Relaxed structures: Fm-3m PtSn2(110) on P63/mcm Ti5Si3(10-10)

4 cells of PtSn2(110) on 3 of Ti5Si3(10-10), with [1-10] along [1-213]; the film is strained by −0.2% and −3.2% in the plane and +2.1% along its normal. The learned potential PET-MAD placed the film on the substrate, for up to three pairs of terminations. DFT then relaxed up to 6 Å on each side of the interface, with the rest of the substrate held and the rest of the film rigid, and the same atoms of each slab alone.

The interface (24 Pt, 36 Si, 48 Sn and 60 Ti atoms), relaxed in r2SCAN+rVV10:
168
Lattice="5.1035 7.44 0 -10.207 7.44 0 0 0 38.4" pbc="T T F"
Si -3.839 2.916 6.677
Si 1.265 2.915 6.677
Si -1.266 4.529 6.678
Si -3.839 10.355 6.677
Si -6.37 11.969 6.678
Si -1.266 11.969 6.678
Ti -1.284 1.917 6.781
Ti -3.823 5.529 6.78
Ti 1.281 5.529 6.78
Ti -6.388 9.357 6.781
Ti -1.284 9.357 6.781
Ti -3.823 12.969 6.78
Ti -6.378 6.496 8.26
Ti -1.275 6.496 8.26
Ti 3.829 6.496 8.26
Ti -8.932 8.384 8.26
Ti -3.829 8.384 8.26
Ti 1.275 8.384 8.26
Ti -5.104 3.72 8.829
Ti -2.551 3.721 8.821
Ti 0 3.72 8.829
Ti 2.552 3.721 8.821
Ti -5.104 11.16 8.829
Ti -2.551 11.161 8.821
Si -1.277 1.449 9.211
Si -3.827 5.991 9.21
Si 1.276 5.991 9.21
Si -6.381 8.889 9.211
Si -1.277 8.889 9.211
Si -3.827 13.431 9.21
Si 1.278 2.254 10.586
Si -6.379 5.185 10.587
Si -1.275 5.185 10.587
Si -3.825 9.694 10.586
Si 1.279 9.694 10.586
Si -6.379 12.625 10.587
Ti 0 0 10.978
Ti -7.655 7.44 10.978
Ti -5.104 7.44 10.978
Ti -2.551 7.44 10.978
Ti 0 7.44 10.978
Ti 2.552 7.44 10.978
Ti -1.276 2.79 11.495
Ti -3.828 4.65 11.495
Ti 1.276 4.65 11.495
Ti -6.379 10.23 11.495
Ti -1.276 10.23 11.495
Ti -3.828 12.09 11.495
Ti 1.273 1.865 13.112
Ti -6.384 5.575 13.118
Ti -1.28 5.577 13.11
Si -8.924 6.632 13.11
Si -3.837 6.641 13.116
Si 1.285 6.632 13.106
Si -6.386 8.247 13.111
Si 3.819 8.229 13.107
Si -1.275 8.251 13.116
Ti -3.839 9.32 13.143
Ti 1.272 9.295 13.121
Ti -6.371 12.994 13.128
Ti -1.312 2.818 14.647
Ti -3.848 4.6 14.669
Ti 1.279 4.621 14.658
Ti -6.405 10.218 14.724
Ti -1.281 10.263 14.706
Ti -3.833 12.066 14.68
Ti -5.101 14.84 15.246
Ti 0.006 7.414 15.264
Ti 2.551 7.413 15.261
Ti -7.659 7.468 15.272
Ti -5.125 7.468 15.263
Ti -2.559 7.464 15.256
Si 1.203 2.277 15.62
Si -6.395 5.18 15.646
Si -1.303 5.151 15.62
Si -3.835 9.738 15.705
Si 1.257 9.684 15.663
Si -6.386 12.574 15.664
Si -1.267 1.471 16.885
Si -3.826 5.969 16.852
Si -1.264 8.925 16.929
Si 1.302 5.932 16.97
Si -3.813 13.393 16.959
Si -6.346 8.92 17.088
Ti -5.1 3.746 17.419
Ti -2.561 3.708 17.448
Ti 2.484 3.674 17.433
Ti -0.022 3.733 17.492
Ti -2.547 11.206 17.537
Ti -5.122 11.203 17.601
Ti -1.31 6.521 17.765
Ti -8.91 8.446 17.845
Ti -6.388 6.505 17.864
Ti 3.866 6.485 17.908
Ti -3.766 8.311 17.876
Ti 1.327 8.311 17.919
Pt -3.905 5.599 19.157
Pt -1.147 9.492 19.239
Sn -1.131 1.536 19.54
Sn -3.731 13.717 19.678
Sn 0.435 5.792 19.834
Pt 0.916 3.113 19.876
Sn -3.698 2.978 19.953
Sn -6.806 11.519 20.046
Sn -6.318 4.694 20.111
Sn -4.159 9.927 20.093
Pt 2.833 6.737 20.271
Sn -2.229 7.318 20.322
Sn -5.827 7.66 22.216
Sn -8.425 9.458 22.241
Sn -0.777 9.459 22.228
Sn -0.662 3.849 22.259
Sn -3.47 5.654 22.344
Pt -5.805 10.495 22.436
Sn -3.163 11.464 22.417
Sn -5.899 13.329 22.367
Pt -0.792 6.612 22.531
Pt -8.443 6.733 22.491
Sn 1.743 7.672 22.486
Pt -3.272 2.961 22.557
Sn -2.043 2.035 24.725
Pt 0.536 2.97 24.727
Sn -4.539 3.907 24.727
Sn -7.146 5.755 24.725
Sn 0.509 5.754 24.725
Pt -4.567 6.69 24.727
Pt 3.088 6.69 24.727
Sn -9.643 7.627 24.727
Sn -1.987 7.627 24.727
Sn -4.595 9.475 24.725
Pt -2.015 10.41 24.727
Sn -7.091 11.347 24.727
Pt -3.291 2.97 27.056
Sn -0.711 3.907 27.056
Sn -3.319 5.755 27.054
Pt -8.395 6.69 27.056
Pt -0.739 6.69 27.056
Sn -5.815 7.627 27.056
Sn 1.84 7.627 27.056
Sn -8.422 9.475 27.054
Sn -0.767 9.475 27.054
Pt -5.843 10.41 27.056
Sn -3.263 11.347 27.056
Sn -5.871 13.194 27.054
Pt 0.538 2.97 29.306
Pt -4.565 6.691 29.306
Pt 3.09 6.69 29.306
Pt -2.013 10.41 29.306
Sn -2.026 2.017 29.393
Sn -4.551 3.924 29.394
Sn -7.129 5.737 29.393
Sn 0.526 5.737 29.393
Sn -9.655 7.644 29.394
Sn -1.999 7.644 29.394
Sn -4.577 9.457 29.393
Sn -7.103 11.364 29.394
Pt -3.287 2.97 31.533
Pt -8.391 6.69 31.533
Pt -0.735 6.69 31.533
Pt -5.839 10.41 31.533
Sn -0.684 3.893 31.796
Sn -3.341 5.77 31.783
Sn -5.788 7.613 31.796
Sn 1.868 7.613 31.796
Sn -8.445 9.49 31.783
Sn -0.79 9.49 31.783
Sn -3.236 11.332 31.796
Sn -5.893 13.21 31.783

The strained slab of Fm-3m PtSn2(110) alone (24 Pt and 48 Sn atoms), relaxed in r2SCAN+rVV10:
72
Lattice="5.1035 7.44 0 -10.207 7.44 0 0 0 25.6" pbc="T T F"
Sn -2.105 2.063 6.894
Sn -4.545 3.896 6.895
Sn -7.208 5.783 6.894
Sn 0.447 5.782 6.894
Sn -9.649 7.617 6.895
Sn -1.993 7.616 6.895
Sn -4.656 9.503 6.894
Sn -7.097 11.336 6.895
Pt 0.504 2.979 7.192
Pt -4.6 6.699 7.192
Pt 3.055 6.699 7.192
Pt -2.048 10.419 7.192
Sn -0.766 3.936 9.288
Sn -3.331 5.743 9.289
Sn -5.87 7.656 9.288
Sn 1.785 7.656 9.288
Sn -8.435 9.463 9.289
Sn -0.779 9.463 9.289
Sn -3.318 11.376 9.288
Sn -5.883 13.183 9.289
Pt -3.325 2.98 9.413
Pt -8.429 6.7 9.413
Pt -0.773 6.7 9.413
Pt -5.877 10.42 9.413
Sn -2.077 2.043 11.634
Pt 0.503 2.979 11.636
Sn -4.573 3.916 11.636
Sn -7.18 5.763 11.634
Sn 0.475 5.763 11.634
Pt -4.601 6.699 11.636
Pt 3.054 6.698 11.636
Sn -9.676 7.636 11.636
Sn -2.021 7.636 11.636
Sn -4.629 9.483 11.634
Pt -2.049 10.418 11.636
Sn -7.125 11.356 11.636
Pt -3.325 2.979 13.966
Sn -0.745 3.916 13.966
Sn -3.353 5.763 13.964
Pt -8.429 6.699 13.966
Pt -0.773 6.698 13.966
Sn -5.849 7.636 13.966
Sn 1.807 7.636 13.966
Sn -8.456 9.483 13.964
Sn -0.801 9.483 13.964
Pt -5.877 10.418 13.966
Sn -3.297 11.356 13.966
Sn -5.904 13.203 13.964
Pt 0.505 2.979 16.216
Pt -4.599 6.699 16.216
Pt 3.056 6.699 16.216
Pt -2.047 10.419 16.216
Sn -2.059 2.026 16.302
Sn -4.585 3.932 16.303
Sn -7.163 5.746 16.302
Sn 0.493 5.746 16.302
Sn -9.688 7.652 16.303
Sn -2.033 7.652 16.303
Sn -4.611 9.466 16.302
Sn -7.137 11.372 16.303
Pt -3.321 2.978 18.442
Pt -8.424 6.698 18.442
Pt -0.769 6.698 18.442
Pt -5.872 10.418 18.442
Sn -0.718 3.901 18.706
Sn -3.375 5.778 18.693
Sn -5.821 7.621 18.706
Sn 1.834 7.621 18.706
Sn -8.479 9.498 18.693
Sn -0.823 9.498 18.693
Sn -3.27 11.341 18.706
Sn -5.927 13.218 18.693

The interface (24 Pt, 36 Si, 48 Sn and 60 Ti atoms), relaxed in r2SCAN+rVV10:
168
Lattice="5.1035 7.44 0 -10.207 7.44 0 0 0 38.4" pbc="T T F"
Si 1.276 2.251 6.66
Si -6.381 5.204 6.659
Si -1.277 5.204 6.659
Si -3.827 9.691 6.66
Si 1.276 9.691 6.66
Si -6.381 12.644 6.659
Ti 0.001 0.006 7.028
Ti -7.657 7.449 7.031
Ti -5.103 7.446 7.028
Ti -2.553 7.449 7.031
Ti 0 7.446 7.028
Ti 2.55 7.449 7.031
Ti -1.27 2.777 7.518
Ti -3.825 4.681 7.502
Ti 1.278 4.681 7.502
Ti -6.374 10.217 7.518
Ti -1.27 10.217 7.518
Ti -3.825 12.121 7.502
Ti 1.277 1.898 9.198
Ti -6.382 5.544 9.198
Ti -1.278 5.544 9.198
Si -8.933 6.625 9.161
Si -3.829 6.625 9.161
Si 1.274 6.625 9.161
Si -6.377 8.258 9.163
Si -1.274 8.258 9.163
Si 3.83 8.258 9.163
Ti -3.826 9.338 9.198
Ti 1.277 9.338 9.198
Ti -6.382 12.984 9.198
Ti -1.277 2.793 10.778
Ti -3.83 4.647 10.775
Ti 1.274 4.647 10.775
Ti -6.381 10.233 10.778
Ti -1.277 10.233 10.778
Ti -3.83 12.087 10.775
Ti 0.001 0 11.305
Ti -7.655 7.441 11.304
Ti -5.103 7.44 11.305
Ti -2.552 7.441 11.304
Ti 0.001 7.44 11.305
Ti 2.552 7.441 11.304
Si 1.276 2.261 11.686
Si -6.379 5.179 11.686
Si -1.276 5.179 11.686
Si -3.828 9.701 11.686
Si 1.276 9.701 11.686
Si -6.379 12.619 11.686
Si -1.276 1.459 13.076
Si -3.828 5.981 13.076
Si 1.276 5.981 13.076
Si -6.379 8.899 13.076
Si -1.276 8.899 13.076
Si -3.828 13.421 13.076
Ti 2.544 3.722 13.442
Ti -2.541 11.168 13.438
Ti -5.099 3.719 13.458
Ti -2.554 3.719 13.465
Ti -0.003 3.718 13.463
Ti -5.105 11.165 13.517
Ti -6.377 6.507 14.01
Ti -1.288 6.5 14.019
Ti 3.813 6.527 14.009
Ti -8.924 8.38 13.994
Ti -3.817 8.355 13.975
Ti 1.284 8.374 13.974
Ti -1.27 1.832 15.591
Si -3.841 2.906 15.611
Si 1.304 2.947 15.623
Si -1.285 4.476 15.625
Ti -3.84 5.566 15.562
Ti 1.222 5.589 15.567
Ti -6.336 9.306 15.565
Ti -1.24 9.261 15.617
Si -3.715 10.316 15.566
Si -1.299 11.937 15.608
Si -6.497 11.988 15.607
Ti -3.833 13.041 15.615
Ti -8.889 8.346 17.087
Ti -3.758 8.322 17.149
Ti 1.296 8.325 17.139
Ti -1.258 6.411 17.228
Ti -6.324 6.47 17.202
Ti 3.825 6.37 17.39
Ti -5.05 11.178 17.524
Ti -2.588 3.624 17.77
Ti -0.015 3.663 17.811
Ti -7.643 11.094 17.842
Ti -2.569 11.102 17.777
Ti -0.087 11.177 17.782
Si -3.741 5.917 18.012
Si 1.311 5.891 18.036
Si -6.15 8.901 18.016
Si -1.193 1.361 18.065
Si -1.251 8.783 18.105
Si -3.709 13.434 18.15
Pt 0.063 7.26 19.58
Pt -4.482 9.799 19.688
Pt -6.865 5.575 19.81
Sn -7.916 8.129 19.796
Sn 1.043 9.773 19.891
Sn -5.598 12.36 19.933
Sn -1.77 5.31 19.994
Sn -4.71 7.171 20.076
Sn 2.801 7.287 20.071
Pt -1.316 2.6 20.192
Sn 1.218 3.43 20.364
Sn -1.953 10.431 20.393
Sn -5.391 4.939 22.318
Sn -8.001 6.417 22.318
Sn -0.194 6.812 22.31
Sn -5.433 10.228 22.292
Sn -0.368 1.027 22.352
Pt -0.253 9.603 22.449
Sn -2.727 3.076 22.505
Pt -2.796 5.825 22.482
Sn -2.871 8.533 22.474
Pt -7.965 9.216 22.468
Pt -5.453 13.046 22.531
Sn 2.215 4.792 22.551
Pt -1.569 2.015 24.755
Sn 1.011 2.952 24.755
Sn -1.596 4.8 24.753
Pt -6.672 5.735 24.755
Pt 0.983 5.735 24.755
Sn -4.093 6.672 24.755
Sn 3.563 6.672 24.755
Sn -6.7 8.52 24.753
Sn 0.955 8.52 24.753
Pt -4.12 9.455 24.755
Sn -1.541 10.392 24.755
Sn -4.148 12.24 24.753
Sn -0.321 1.08 27.083
Sn -2.817 2.952 27.085
Sn -5.424 4.8 27.083
Sn 2.231 4.8 27.083
Pt -2.845 5.735 27.085
Sn -7.92 6.672 27.085
Sn -0.265 6.672 27.085
Sn -2.872 8.52 27.083
Pt -7.948 9.455 27.085
Pt -0.293 9.455 27.085
Sn -5.368 10.392 27.085
Pt -5.396 13.175 27.085
Pt -1.567 2.016 29.335
Pt -6.67 5.736 29.335
Pt 0.985 5.736 29.335
Pt -4.119 9.456 29.335
Sn 0.999 2.969 29.422
Sn -1.579 4.782 29.421
Sn -4.105 6.689 29.422
Sn 3.551 6.689 29.422
Sn -6.682 8.502 29.421
Sn 0.973 8.502 29.421
Sn -1.553 10.409 29.422
Sn -4.131 12.222 29.421
Pt -2.84 5.735 31.561
Pt -7.944 9.455 31.561
Pt -0.289 9.455 31.561
Pt -5.392 13.175 31.561
Sn -0.343 1.095 31.812
Sn -2.789 2.938 31.825
Sn -5.447 4.815 31.812
Sn 2.209 4.815 31.812
Sn -7.893 6.658 31.825
Sn -0.237 6.658 31.825
Sn -2.895 8.535 31.812
Sn -5.341 10.378 31.825

The interface (24 Pt, 36 Si, 48 Sn and 60 Ti atoms), relaxed in r2SCAN+rVV10:
168
Lattice="5.1035 7.44 0 -10.207 7.44 0 0 0 38.4" pbc="T T F"
Ti -6.381 6.434 6.734
Ti -1.278 6.434 6.734
Ti 3.826 6.434 6.734
Ti -8.931 8.451 6.734
Ti -3.827 8.451 6.734
Ti 1.276 8.451 6.734
Ti -5.101 3.72 7.162
Ti -2.555 3.721 7.16
Ti 0.002 3.72 7.162
Ti 2.549 3.721 7.16
Ti -5.101 11.16 7.162
Ti -2.555 11.161 7.16
Si -1.275 1.453 7.379
Si -3.828 5.988 7.383
Si 1.275 5.988 7.383
Si -6.378 8.893 7.379
Si -1.275 8.893 7.379
Si -3.828 13.428 7.383
Si 1.278 2.285 8.925
Si -6.379 5.155 8.924
Si -1.275 5.155 8.924
Si -3.825 9.725 8.925
Si 1.278 9.725 8.925
Si -6.378 12.595 8.924
Ti 0 0.001 9.222
Ti -7.655 7.44 9.221
Ti -5.104 7.441 9.222
Ti -2.551 7.44 9.221
Ti 0 7.441 9.222
Ti 2.552 7.44 9.221
Ti -1.276 2.781 9.806
Ti -3.828 4.658 9.806
Ti 1.276 4.658 9.806
Ti -6.379 10.221 9.806
Ti -1.276 10.221 9.806
Ti -3.828 12.098 9.806
Ti 1.276 1.86 11.392
Ti -6.379 5.58 11.392
Ti -1.276 5.58 11.392
Ti 3.828 5.58 11.392
Si -8.931 6.638 11.392
Si -3.828 6.638 11.392
Si 1.276 6.638 11.392
Si -6.379 8.242 11.392
Si -1.276 8.242 11.392
Si 3.828 8.242 11.392
Ti -3.828 9.3 11.392
Ti 1.276 9.3 11.392
Ti -1.295 2.781 12.979
Ti -3.837 4.631 12.981
Ti 1.281 4.652 12.994
Ti -6.388 10.241 12.977
Ti -1.287 10.234 13.005
Ti -3.813 12.092 12.998
Ti -7.65 7.447 13.535
Ti -5.102 7.437 13.521
Ti -2.554 7.444 13.545
Ti -0.001 7.425 13.533
Ti -5.095 14.87 13.523
Ti 2.548 7.434 13.551
Si 1.235 2.267 13.9
Si -1.284 5.142 13.879
Si -6.379 5.178 13.943
Si -3.849 9.718 13.93
Si 1.251 9.695 13.921
Si -6.35 12.616 13.906
Si -1.23 1.464 15.269
Si -3.869 5.968 15.273
Si 1.274 5.983 15.329
Si -6.33 8.905 15.265
Si -1.247 8.899 15.306
Si -3.815 13.418 15.306
Ti -7.656 11.155 15.613
Ti -2.586 3.708 15.686
Ti -0.013 3.734 15.749
Ti -0.012 11.141 15.764
Ti -5.114 11.188 15.767
Ti -2.55 11.153 15.765
Ti -1.284 6.464 16.094
Ti -6.383 6.535 16.245
Ti 3.85 6.512 16.188
Ti -8.883 8.367 16.178
Ti -3.785 8.371 16.187
Ti 1.347 8.37 16.21
Ti -1.052 1.897 17.729
Ti -3.918 5.449 17.736
Ti -6.316 9.291 17.742
Si 1.455 2.847 17.77
Si -1.447 4.504 17.805
Ti 1.009 5.417 17.822
Ti -1.303 9.351 17.823
Si -3.852 10.405 17.84
Si -6.564 11.96 17.797
Ti -3.881 13.196 17.846
Si -3.676 2.789 17.906
Si -1.366 12.101 17.942
Pt -1.729 6.868 18.579
Sn 2.842 7.156 18.825
Sn -4.234 7.938 19.142
Pt 0.054 11.076 19.741
Pt -7.7 11.088 19.832
Sn -7.613 8.021 19.872
Sn 0.275 8.054 19.931
Pt -0.043 0.089 20.215
Sn -0.092 2.827 20.209
Sn -2.574 10.463 20.244
Sn -5.229 12.256 20.214
Sn -2.739 4.918 20.335
Sn 1.247 4.803 22.174
Sn -6.328 4.883 22.209
Sn -4.008 8.385 22.2
Sn 3.62 8.345 22.339
Sn -6.598 10.285 22.287
Sn 1.059 10.259 22.32
Pt -1.415 3.752 22.437
Sn -1.518 6.64 22.404
Pt 1.033 7.514 22.48
Pt -6.576 7.555 22.471
Pt -3.962 11.266 22.453
Sn -3.982 14.058 22.463
Sn -0.208 2.896 24.703
Pt 2.371 3.832 24.705
Sn -2.704 4.769 24.705
Sn -5.312 6.616 24.703
Sn 2.344 6.616 24.703
Pt -2.732 7.552 24.705
Pt 4.923 7.552 24.705
Sn -7.808 8.489 24.705
Sn -0.153 8.489 24.705
Sn -2.76 10.336 24.703
Pt -0.181 11.272 24.705
Sn -5.256 12.209 24.705
Sn -1.429 1.049 27.035
Pt -1.457 3.832 27.035
Sn -6.532 4.769 27.035
Sn 1.123 4.769 27.035
Sn -1.484 6.616 27.033
Pt -6.56 7.552 27.035
Pt 1.095 7.552 27.035
Sn -3.98 8.489 27.035
Sn -6.588 10.336 27.033
Sn 1.068 10.336 27.033
Pt -4.008 11.272 27.035
Sn -4.036 14.056 27.033
Pt 2.373 3.832 29.285
Pt -2.731 7.552 29.285
Pt 4.925 7.552 29.285
Pt -0.179 11.272 29.285
Sn -0.191 2.879 29.372
Sn -2.717 4.785 29.372
Sn -5.294 6.599 29.372
Sn 2.361 6.599 29.372
Sn -7.82 8.505 29.372
Sn -0.165 8.505 29.372
Sn -2.743 10.319 29.372
Sn -5.268 12.225 29.372
Pt -1.452 3.831 31.512
Pt -6.556 7.552 31.512
Pt 1.099 7.551 31.512
Pt -4.004 11.271 31.512
Sn -1.401 1.034 31.775
Sn -6.505 4.754 31.775
Sn 1.151 4.754 31.775
Sn -1.507 6.631 31.762
Sn -3.953 8.474 31.775
Sn -6.61 10.351 31.762
Sn 1.045 10.351 31.762
Sn -4.058 14.071 31.762
